Relaxed structures: amorphous Zr55Al27Ni18

A learned potential made each cell by melting and quenching, and DFT then relaxed it at 0 K.

A cell of the glass, with its volume free (Al26Ni18Zr54), relaxed in r2SCAN:
98
Lattice="12.2827 0 0 0 12.2827 0 0 0 12.2827" pbc="T T T"
Zr 6.299 7.654 0.036
Ni 0.452 0.54 0.144
Zr 8.123 2.702 0.081
Zr 4.4 3.165 0.167
Zr 1.638 10.155 0.223
Al 5.911 0.789 0.408
Zr 11.502 4.698 0.433
Zr 9.082 6.504 0.503
Zr 11.835 7.928 0.656
Al 1.57 2.596 0.956
Al 11.154 11.001 1.034
Ni 6.902 4.914 1.09
Zr 2.494 7.481 1.253
Zr 7.203 10.248 1.731
Zr 11.106 1.858 1.843
Zr 4.661 5.286 1.971
Al 4.658 9.042 1.97
Zr 8.327 0.71 2.103
Al 6.118 2.708 2.429
Al 9.765 8.96 2.4
Zr 1.677 4.976 2.499
Zr 1.38 12.24 2.479
Ni 3.479 2.358 2.677
Ni 0.151 9.682 2.708
Zr 4.702 12.108 2.698
Zr 8.759 4.084 2.947
Zr 7.311 7.226 3.026
Ni 11.547 3.98 3.138
Zr 10.783 6.42 3.215
Al 1.078 7.539 3.644
Al 1.189 2.461 3.81
Zr 10.267 11.504 3.875
Zr 3.886 6.991 4.094
Zr 2.631 9.92 4.06
Al 5.701 9.452 4.253
Al 7.023 11.719 4.314
Al 6.305 4.866 4.477
Al 3.128 0.944 4.843
Zr 3.569 3.956 4.932
Zr 10.834 2.127 4.959
Zr 8.454 9.297 5.028
Zr 11.473 9.016 5.15
Zr 6.001 2.007 5.191
Ni 10.391 4.714 5.241
Zr 0.675 4.952 5.329
Al 8.964 6.54 5.527
Zr 0.613 11.863 5.507
Al 8.553 0.865 5.866
Al 8.397 3.705 6.002
Ni 4.114 8.671 5.994
Zr 6.372 7.285 6.213
Zr 4.763 11.328 6.217
Al 1.16 2.247 6.541
Ni 10.116 11.157 6.493
Zr 1.666 7.71 6.559
Ni 2.156 10.199 6.687
Al 3.942 6.144 7.01
Al 3.97 2.279 7.283
Zr 11.32 6.767 7.308
Zr 6.032 4.238 7.504
Ni 6.171 9.391 7.466
Ni 6.227 1.011 7.588
Zr 11.082 3.741 7.596
Zr 7.777 11.253 7.745
Zr 11.204 0.712 7.919
Zr 8.975 8.604 8.007
Zr 12.022 9.939 8.093
Zr 2.335 0.084 8.229
Zr 1.899 4.488 8.156
Zr 3.795 9.078 8.435
Zr 8.784 5.576 8.461
Zr 8.409 2.219 8.606
Al 5.096 11.487 9.1
Ni 3.119 6.533 9.273
Zr 5.826 6.851 9.262
Ni 9.892 11.226 9.307
Ni 2.925 2.423 9.582
Al 4.287 4.416 9.75
Al 12 5.301 9.839
Zr 5.464 1.857 9.898
Al 6.727 9.471 9.877
Zr 1.111 7.909 10
Al 10.556 7.485 10.181
Ni 2.576 10.493 10.182
Al 0.433 11.808 10.236
Zr 0.478 2.516 10.415
Al 9.991 3.679 10.443
Ni 8.116 7.397 10.38
Zr 6.986 4.561 10.65
Zr 7.623 12.176 10.718
Ni 11.618 9.766 10.851
Al 3.708 8.067 11.101
Zr 10.32 0.64 11.298
Zr 2.112 5.097 11.548
Zr 9.167 9.589 11.524
Zr 2.992 0.634 11.574
Ni 4.603 5.878 11.619
Zr 4.841 10.552 11.863

A cell of the glass, with its volume free (Al28Ni18Zr56), relaxed in r2SCAN:
102
Lattice="12.4359 0 0 0 12.4359 0 0 0 12.4359" pbc="T T T"
Zr 4.233 0.865 0.133
Al 11.973 1.965 0.537
Zr 2.269 6.754 0.732
Al 10.241 9.261 0.688
Ni 4.864 6.047 0.949
Zr 6.962 8.218 0.893
Ni 4.317 8.616 1.102
Zr 0.734 9.483 1.069
Al 3.299 10.744 1.575
Zr 6.798 0.054 1.702
Zr 11.592 6.943 1.702
Zr 8.014 5.256 1.834
Al 9.662 11.935 1.91
Zr 2.204 2.156 1.997
Ni 1.017 4.454 2.004
Al 10.98 4.111 2.095
Ni 9.138 7.653 2.231
Ni 8.087 10.053 2.34
Ni 10.87 1.66 2.548
Zr 5.392 2.973 2.49
Zr 8.443 2.398 2.621
Zr 0.131 11.959 2.565
Al 3.301 4.849 2.796
Al 4.182 0.233 3.202
Zr 5.706 6.479 3.224
Zr 3.226 8.126 3.334
Zr 5.63 10.026 3.303
Zr 10.373 9.731 3.617
Al 0.579 8.818 3.833
Al 10.07 6.002 3.921
Ni 2.41 10.59 3.873
Zr 0.972 5.958 4.085
Zr 0.112 2.696 4.252
Ni 9.956 3.621 4.322
Al 7.155 4.248 4.469
Zr 7.991 7.971 4.546
Al 1.869 0.442 4.562
Zr 10.032 0.402 4.651
Zr 6.435 1.047 4.715
Al 7.908 10.977 4.689
Zr 3.645 2.589 4.977
Ni 11.682 5.095 5.6
Zr 4.158 5.583 5.634
Al 5.174 8.3 5.703
Zr 0.314 10.767 5.801
Zr 10.966 7.857 5.899
Al 8.636 2.561 6.041
Ni 6.625 6.138 5.991
Zr 3.977 11.239 5.958
Ni 12.04 0.685 6.069
Al 1.639 4.251 6.313
Zr 2.16 8.241 6.332
Ni 6.462 10.235 6.481
Zr 9.058 5.365 6.586
Al 6.254 3.493 6.911
Zr 9.713 10.49 6.91
Zr 11.482 3.176 7.139
Zr 1.808 1.43 7.187
Zr 7.289 0.233 7.268
Al 4.67 1.264 7.412
Al 10.024 0.885 7.513
Ni 3.79 3.689 7.508
Zr 7.658 8.138 7.489
Ni 2.827 6.095 7.733
Zr 0.238 6.284 7.854
Al 12.203 9.16 8.203
Al 2.254 10.519 8.216
Ni 10.297 7.391 8.549
Zr 5.575 5.867 8.55
Zr 4.612 8.812 8.617
Ni 4.961 11.387 8.55
Zr 12.268 12.061 8.693
Ni 1.88 8.205 9.002
Zr 8.394 2.937 9.098
Zr 1.677 3.606 9.143
Al 7.222 10.457 9.061
Al 8.332 5.956 9.288
Zr 10.903 4.939 9.541
Al 9.278 12.246 9.648
Zr 5.081 3.065 9.664
Zr 3.118 0.286 9.796
Zr 9.909 9.355 9.986
Zr 11.442 2.088 10.109
Zr 6.406 0.502 10.3
Zr 2.76 6.108 10.266
Ni 0.554 10.246 10.338
Al 7.128 8.144 10.378
Zr 0.027 7.691 10.984
Zr 2.752 9.54 11.226
Al 4.796 7.593 11.398
Al 1.732 2.096 11.528
Zr 6.616 5.426 11.487
Zr 5.33 10.497 11.6
Zr 11.329 11.62 11.738
Zr 9.446 6.792 11.846
Zr 9.616 3.883 11.972
Zr 0.4 4.641 11.984
Zr 8.22 10.86 11.981
Zr 9.204 1.196 12.204
Al 6.714 2.666 12.363
Zr 3.781 3.977 12.356
Al 1.627 12.038 12.355

A cell of the glass, with its volume free (Al26Ni18Zr54), relaxed in r2SCAN:
98
Lattice="12.2654 0 0 0 12.2654 0 0 0 12.2654" pbc="T T T"
Zr 7.879 7.229 0.088
Zr 12.169 9.008 0.087
Ni 4.429 12.056 0.279
Al 11.37 2.914 0.479
Zr 9.218 10.142 0.536
Zr 4.389 2.394 0.923
Zr 2.094 10.963 0.898
Ni 5.403 7.375 0.971
Zr 9.608 0.773 1.181
Zr 9.352 4.849 1.217
Al 7.367 2.555 1.649
Zr 0.239 6.292 1.569
Zr 1.242 1.295 1.748
Al 2.334 4.269 1.754
Al 9.938 7.689 2.044
Zr 6.697 11.945 2.017
Al 3.362 6.731 2.06
Al 7.129 8.95 2.224
Al 11.614 10.995 2.243
Zr 5.76 4.988 2.328
Zr 4.376 9.688 2.316
Ni 9.989 2.741 2.584
Al 1.716 8.67 2.614
Al 3.875 0.231 2.839
Ni 7.826 6.498 2.939
Zr 12.191 3.686 3.225
Ni 9.182 10.887 3.199
Al 11.386 0.943 3.74
Al 8.251 3.847 3.77
Zr 5.729 2.313 4.016
Zr 2.653 2.696 4.122
Zr 11.692 8.548 4.142
Zr 5.416 7.583 4.159
Zr 8.53 0.89 4.266
Zr 10.344 5.84 4.251
Zr 1.57 6.077 4.299
Zr 1.464 11.311 4.303
Zr 8.654 8.639 4.498
Zr 6.186 10.746 4.569
Al 4.233 5.073 4.813
Ni 10.289 2.807 5.084
Zr 3.322 9.168 5.475
Zr 10.805 10.96 5.494
Zr 7.181 5.607 5.594
Zr 3.779 0.579 5.722
Ni 0.056 4.296 5.704
Ni 7.824 3.058 6.071
Zr 0.449 1.67 6.202
Al 6.645 0.974 6.439
Ni 2.446 3.856 6.378
Al 6.751 8.573 6.585
Al 12.044 6.462 6.669
Ni 5.207 6.567 6.7
Al 0.655 9.002 6.73
Zr 4.984 3.413 6.93
Zr 8.442 10.915 7.031
Zr 9.883 4.452 7.091
Zr 9.967 8.212 7.15
Zr 2.701 6.342 7.17
Zr 9.776 1.295 7.327
Al 5.306 10.892 7.29
Zr 2.118 11.405 7.581
Ni 4.751 0.921 8.113
Al 2.613 2.089 8.096
Zr 0.553 4.198 8.368
Zr 4.606 8.379 8.495
Zr 7.571 6.633 8.583
Ni 2.276 9.079 8.594
Zr 11.314 10.818 8.605
Zr 7.544 3.036 8.815
Al 6.838 0.187 8.921
Ni 10.637 5.994 8.94
Al 0.368 1.12 9.102
Ni 2.947 4.286 9.094
Al 5.123 5.306 9.058
Zr 0.476 7.505 9.471
Zr 7.198 9.624 9.476
Ni 3.063 6.703 9.711
Zr 10.536 2.784 9.951
Zr 4.303 11.213 10.007
Zr 4.587 2.477 10.141
Zr 9.82 8.499 10.112
Al 1.423 10.469 10.338
Zr 9.252 12.171 10.286
Al 9.057 5.234 10.547
Al 5.649 7.273 10.769
Al 11.636 5.188 11.116
Al 2.441 0.733 11.245
Zr 1.483 3.3 11.212
Zr 6.836 0.962 11.578
Zr 6.634 4.289 11.598
Ni 8.795 2.815 11.736
Ni 1.485 6.213 11.667
Zr 3.06 8.42 11.689
Zr 11.898 12.242 11.685
Zr 3.835 5.281 11.772
Ni 10.458 7.036 12.013
Zr 6.113 9.952 12.083

A cell of the glass, with its volume free (Al28Ni18Zr56), relaxed in r2SCAN:
102
Lattice="12.4561 0 0 0 12.4561 0 0 0 12.4561" pbc="T T T"
Ni 8.989 4.446 0.082
Zr 6.298 5.015 0.202
Zr 11.626 11.387 0.241
Ni 3.999 3.48 0.286
Zr 6.617 1.936 0.497
Al 6.289 7.965 0.533
Al 11.776 8.435 0.452
Al 2.155 11.77 0.498
Zr 1.515 4.096 0.597
Zr 9.589 1.989 1.288
Al 11.016 4.408 1.351
Zr 0.437 1.426 1.547
Zr 9.169 6.732 1.483
Al 8.948 11.539 1.523
Al 3.445 1.574 1.581
Zr 3.479 6.084 1.813
Zr 1.676 9.19 1.826
Zr 5.693 11.605 1.903
Zr 0.263 6.408 2.31
Al 5.129 3.745 2.396
Zr 7.668 9.204 2.541
Ni 0.552 11.426 2.534
Ni 7.719 0.877 2.611
Zr 8.039 4.032 2.892
Zr 10.719 9.563 2.853
Zr 4.527 8.721 2.969
Al 10.826 0.168 3.176
Zr 6.355 6.363 3.245
Zr 2.98 11.733 3.42
Zr 2.366 3.57 3.531
Ni 2.04 7.487 3.664
Zr 11.631 3.022 3.79
Zr 5.313 1.26 3.851
Al 10.495 5.599 3.953
Ni 8.954 7.353 3.985
Zr 8.107 11.358 4.41
Ni 11.726 7.723 4.521
Ni 0.347 5.385 4.642
Zr 0.809 0.819 4.828
Zr 8.609 1.902 4.788
Al 3.842 6.376 4.841
Zr 0.512 10.18 4.911
Al 5.334 10.735 4.921
Ni 3.082 9.364 5.02
Zr 5.427 3.891 5.222
Al 6.881 8.456 5.155
Ni 10.607 11.533 5.267
Zr 8.245 5.547 5.781
Al 3.282 1.843 5.857
Zr 9.73 9.013 5.851
Ni 11.025 1.307 6.037
Zr 1.461 7.398 6.093
Al 10.484 3.668 6.381
Zr 1.391 4.073 6.417
Ni 5.761 6.225 6.352
Zr 5.988 0.617 6.572
Al 11.231 6.266 6.569
Zr 3.038 11.544 6.628
Al 8.886 12.424 6.899
Zr 4.584 8.583 6.961
Ni 11.871 8.541 7.232
Zr 7.11 10.366 7.434
Zr 7.458 3.123 7.527
Al 7.464 7.618 7.513
Zr 11.602 11.146 7.6
Al 3.457 5.927 7.678
Al 4.416 3.407 7.782
Al 1.514 9.504 7.928
Zr 0.976 1.225 7.973
Zr 10.215 1.741 8.567
Zr 9.577 5.023 8.747
Al 3.791 0.958 8.785
Ni 2.248 3.605 8.83
Al 12.206 3.759 8.807
Zr 6.216 5.516 8.916
Zr 0.71 6.538 8.901
Zr 9.827 7.99 8.941
Al 4.801 10.861 9.196
Zr 7.005 0.54 9.352
Al 9.35 10.888 9.578
Zr 3.263 8.238 9.79
Zr 6.605 8.768 10.001
Zr 2.019 11.425 10.015
Al 11.903 0.086 10.135
Zr 12.097 9.332 10.245
Zr 5.067 2.999 10.467
Zr 8.196 3.125 10.571
Zr 3.343 5.285 10.615
Ni 0.707 4.69 10.738
Zr 1.847 2.039 10.965
Al 8.189 6.439 10.978
Ni 5.494 6.837 11.051
Al 9.43 0.575 11.232
Zr 11.306 2.773 11.383
Zr 11.025 6.139 11.354
Zr 4.498 0.367 11.59
Zr 7.222 11.308 11.715
Ni 1.708 9.48 11.784
Al 1.345 7.005 11.857
Zr 9.23 9.126 12.073
Zr 4.355 9.978 12.099
Ni 3.639 7.702 12.453

A cell of the glass, with its volume free (Al26Ni18Zr54), relaxed in r2SCAN:
98
Lattice="12.2526 0 0 0 12.2526 0 0 0 12.2526" pbc="T T T"
Zr 8.49 8.985 0.108
Al 8.734 11.888 0.395
Ni 11.036 10.467 0.468
Zr 11.236 1.24 0.602
Ni 5.074 6.184 0.557
Al 5.292 0.837 0.775
Zr 7.955 2.483 0.763
Ni 2.574 0.574 1.238
Zr 1.971 3.479 1.227
Zr 7.637 5.812 1.225
Zr 10.721 7.696 1.238
Ni 3.287 8.697 1.157
Zr 10.353 4.266 1.257
Ni 1.064 7.867 1.905
Zr 0.925 10.658 1.884
Zr 5.693 8.158 2.143
Zr 3.005 6.094 2.222
Zr 4.269 10.981 2.385
Al 9.879 10.288 2.54
Ni 8.442 8.102 2.558
Ni 6.536 1.73 2.682
Al 0.052 5.831 2.692
Al 9.164 0.99 2.9
Al 0.97 1.428 2.897
Zr 5.519 4.557 2.93
Zr 7.118 11.287 2.904
Zr 4.031 1.805 3.185
Al 9.73 6.109 3.521
Zr 10.892 2.97 3.783
Zr 2.793 8.802 3.859
Zr 7.925 3.617 3.981
Al 1.156 4.069 4.127
Al 7.174 6.539 4.22
Zr 11.842 8.546 4.204
Ni 3.414 4.431 4.251
Ni 1.729 6.418 4.467
Zr 2.182 11.652 4.474
Zr 11.522 11.987 4.477
Ni 9.059 11.304 4.613
Al 5.618 9.45 4.691
Zr 8.629 8.878 4.932
Ni 4.71 11.724 4.853
Al 6.391 1.227 4.992
Zr 4.488 6.604 5.311
Zr 2.442 2.135 5.532
Al 5.13 3.568 5.792
Zr 11.725 5.794 5.834
Zr 9.289 1.195 5.919
Ni 9.124 6.378 5.879
Ni 0.746 9.977 5.953
Al 9.474 3.999 6.283
Al 1.762 7.733 6.482
Zr 11.994 2.635 6.644
Zr 7.01 11.259 6.668
Zr 3.586 10.083 6.83
Zr 2.351 4.777 6.916
Al 1.028 12.204 6.994
Ni 11.457 8.027 7.111
Zr 4.468 0.856 7.231
Zr 7.032 5.499 7.231
Zr 10.315 10.688 7.225
Zr 6.344 8.448 7.362
Zr 7.369 2.282 7.613
Al 9.127 7.982 7.666
Ni 9.873 2.759 8.432
Zr 4.199 6.654 8.437
Ni 8.934 0.2 8.484
Al 2.012 2.285 8.493
Zr 10.19 5.439 8.601
Zr 0.611 9.793 8.575
Zr 4.845 3.434 8.76
Ni 0.174 4.013 8.98
Zr 0.912 6.682 9.035
Zr 11.713 0.988 9.164
Zr 5.254 10.837 9.219
Al 2.54 11.81 9.157
Al 3.103 8.991 9.558
Zr 7.92 10.101 9.681
Al 7.809 7.012 9.771
Zr 10.677 8.241 10.031
Zr 7.705 4.069 10.294
Zr 6.378 1.142 10.402
Zr 2.75 4.484 10.361
Ni 5.608 5.66 10.376
Zr 10.515 11.111 10.437
Al 9.15 1.415 10.536
Al 10.608 3.535 10.686
Zr 3.263 1.503 11.042
Al 0.721 2.722 11.068
Zr 5.598 8.259 11.12
Al 9.636 6.015 11.43
Al 0.895 11.877 11.399
Zr 2.955 7.001 11.508
Zr 0.773 8.896 11.683
Zr 3.425 10.671 11.804
Zr 0.219 5.596 11.889
Zr 5.175 3.665 12.175
Al 6.299 10.764 12.24

A cell of the glass, with its volume free (Al28Ni18Zr56), relaxed in r2SCAN:
102
Lattice="12.4228 0 0 0 12.4228 0 0 0 12.4228" pbc="T T T"
Zr 10.565 3.787 0.033
Zr 4.684 11.365 0.034
Zr 3.475 1.896 0.125
Al 7.455 11.97 0.301
Ni 10.719 1.296 0.828
Al 5.786 3.482 0.785
Zr 0.442 7.569 0.837
Zr 6.03 6.376 0.856
Al 2.205 9.851 0.949
Zr 0 11.802 0.902
Zr 7.909 9.24 1.116
Al 8.169 2.071 1.234
Al 8.251 4.741 1.349
Al 3.286 6.577 1.262
Al 10.771 9.539 1.471
Zr 9.78 6.983 1.6
Zr 0.768 2.404 1.872
Zr 4.885 9.082 2.01
Al 11.816 5.086 2.07
Zr 5.66 0.967 2.256
Zr 9.562 11.959 2.346
Zr 2.662 12.241 2.447
Zr 3.622 3.698 2.531
Ni 2.195 8.114 2.789
Al 10.334 2.436 2.942
Al 1.722 5.692 3.105
Ni 7.387 6.812 3.065
Al 7.011 10.94 3.275
Zr 6.683 4.002 3.506
Zr 0.331 9.97 3.453
Zr 4.571 6.42 3.849
Zr 11.813 7.17 3.957
Zr 12.139 0.397 4.112
Zr 9.583 4.97 4.097
Zr 9.069 8.831 4.076
Al 3.2 9.804 4.118
Zr 7.779 1.023 4.435
Al 2.253 1.819 4.459
Zr 12.417 3.891 4.599
Al 4.873 2.289 4.8
Zr 4.814 11.904 4.929
Zr 5.811 8.849 5.083
Zr 2.001 7.592 5.37
Al 9.815 11.326 5.448
Zr 7.402 6.518 5.642
Zr 3.013 4.265 5.76
Ni 5.623 4.448 5.806
Zr 10.131 1.943 5.95
Zr 1.955 11.747 5.878
Al 7.891 3.706 6.165
Al 10.297 7.018 6.33
Zr 12.096 9.382 6.558
Al 7.019 11.047 6.556
Ni 3.576 1.385 6.691
Al 3.562 9.52 6.844
Zr 0.719 2.396 6.933
Zr 4.43 6.652 7.019
Zr 6.326 1.299 7.072
Zr 0.652 5.747 7.147
Zr 10.587 4.42 7.238
Al 11.839 12.309 7.171
Zr 8.742 9 7.395
Ni 4.623 11.478 7.587
Zr 5.36 3.837 8.239
Zr 9.185 12.226 8.202
Ni 2.655 3.166 8.253
Zr 7.962 5.948 8.411
Al 8.648 2.842 8.536
Al 1.909 8.025 8.503
Zr 5.845 8.582 8.452
Zr 1.637 11.064 8.555
Ni 10.967 1.906 8.725
Al 10.863 9.981 9.027
Ni 1.071 1.278 9.207
Zr 11.1 7.093 9.215
Zr 3.986 0.993 9.371
Zr 2.933 5.298 9.54
Zr 12.417 4.072 9.677
Zr 6.918 11.335 9.738
Al 6.691 1.683 9.779
Al 4.158 10.456 9.782
Ni 9.839 4.552 9.92
Ni 8.618 9.039 9.927
Al 11.745 12.242 10.031
Al 5.663 6.093 10.315
Ni 0.982 6.681 10.385
Ni 2.293 2.908 10.615
Ni 4.949 3.327 10.702
Zr 0.495 9.406 10.893
Zr 9.365 1.398 10.998
Zr 7.563 3.976 11.089
Zr 8.598 6.736 11.224
Zr 2.034 11.979 11.213
Zr 3.351 8.066 11.262
Zr 6.177 8.894 11.326
Al 0.186 1.872 11.509
Zr 9.729 10.857 11.511
Ni 11.363 6.041 11.646
Ni 10.492 8.441 11.672
Ni 6.242 1.421 12.022
Ni 4.071 4.94 12.057
Zr 1.457 4.733 12.361
